Relaxed crystal structures

SrCrP (P4/nmm), relaxed in r2SCAN+rVV10:
{"group": "P4/nmm", "origin": 2, "cell": {"a": 3.953, "c": 9.35}, "sites": [["Sr", "2c", 0.25, 0.25, 0.2973], ["Cr", "2a", 0.75, 0.25, 0], ["P", "2c", 0.25, 0.25, 0.8463]]}

SrMnP (P4/nmm), relaxed in r2SCAN+rVV10:
{"group": "P4/nmm", "origin": 2, "cell": {"a": 3.955, "c": 9.328}, "sites": [["Sr", "2c", 0.25, 0.25, 0.3102], ["Mn", "2a", 0.75, 0.25, 0], ["P", "2c", 0.25, 0.25, 0.849]]}

LiMnP (Pnma), relaxed in r2SCAN+rVV10:
{"group": "Pnma", "cell": {"a": 6.17, "b": 3.691, "c": 7.411}, "sites": [["Li", "4c", 0.3686, 0.25, 0.0597], ["Mn", "4c", 0.4584, 0.25, 0.667], ["P", "4c", 0.2602, 0.25, 0.3731]]}

LiMnP (Fddd), relaxed in r2SCAN+rVV10:
{"group": "Fddd", "origin": 1, "cell": {"a": 8.279, "b": 8.069, "c": 11.449}, "sites": [["Li", "16g", 0, 0, 0.3809], ["Mn", "16g", 0, 0, 0.1281], ["P", "16e", 0.2362, 0, 0]]}

LiMnP (P42/mmc), relaxed in r2SCAN+rVV10:
{"group": "P4_2/mmc", "cell": {"a": 4.061, "c": 5.724}, "sites": [["Li", "2f", 0.5, 0.5, 0.25], ["Mn", "2e", 0, 0, 0.25], ["P", "2c", 0, 0.5, 0]]}

MnCuP (Fddd), relaxed in r2SCAN+rVV10:
{"group": "Fddd", "origin": 1, "cell": {"a": 7.915, "b": 7.923, "c": 10.962}, "sites": [["Cu", "16g", 0, 0, 0.3797], ["Mn", "16g", 0, 0, 0.1298], ["P", "16e", 0.2481, 0, 0]]}

LiMnP (P4/nmm), relaxed in HSE06+D3:
{"group": "P4/nmm", "origin": 2, "cell": {"a": 4.065, "c": 5.807}, "sites": [["Li", "2b", 0.75, 0.25, 0.5], ["Mn", "2a", 0.75, 0.25, 0], ["P", "2c", 0.25, 0.25, 0.7574]]}

LiMnP (P42/mmc), relaxed in HSE06+D3:
{"group": "P4_2/mmc", "cell": {"a": 4.046, "c": 5.745}, "sites": [["Li", "2f", 0.5, 0.5, 0.25], ["Mn", "2e", 0, 0, 0.25], ["P", "2c", 0, 0.5, 0]]}
